Relaxed crystal structures

IrMoO4 (Cmmm), relaxed in r2SCAN+U:
{"group": "Cmmm", "cell": {"a": 6.444, "b": 6.483, "c": 3.18}, "sites": [["Mo", "2a", 0, 0, 0], ["Ir", "2c", 0.5, 0, 0.5], ["O", "4g", 0.3086, 0, 0], ["O", "4j", 0, 0.1957, 0.5]]}

Cu2InMoO4 (R-3m), relaxed in r2SCAN+U:
{"group": "R-3m", "cell": {"a": 3.284, "c": 34.391}, "sites": [["Mo", "3a", 0, 0, 0], ["In", "3b", 0, 0, 0.5], ["Cu", "6c", 0, 0, 0.251], ["O", "6c", 0, 0, 0.304], ["O", "6c", 0, 0, 0.1978]]}

WMoO4 (P-421m), relaxed in r2SCAN+U:
{"group": "P-42_1m", "cell": {"a": 4.705, "c": 6.39}, "sites": [["W", "2c", 0, 0.5, 0.1362], ["Mo", "2c", 0, 0.5, 0.6341], ["O", "4e", 0.1867, 0.6867, 0.368], ["O", "4e", 0.2112, 0.7112, 0.893]]}

WMoO4 (P2/c), relaxed in r2SCAN+U:
{"group": "P2/c", "cell": {"a": 4.743, "b": 5.685, "c": 5.227, "beta": 90.64}, "sites": [["Mo", "2f", 0.5, 0.6457, 0.25], ["W", "2e", 0, 0.1543, 0.25], ["O", "4g", 0.2174, 0.8864, 0.4239], ["O", "4g", 0.2612, 0.3643, 0.4042]]}
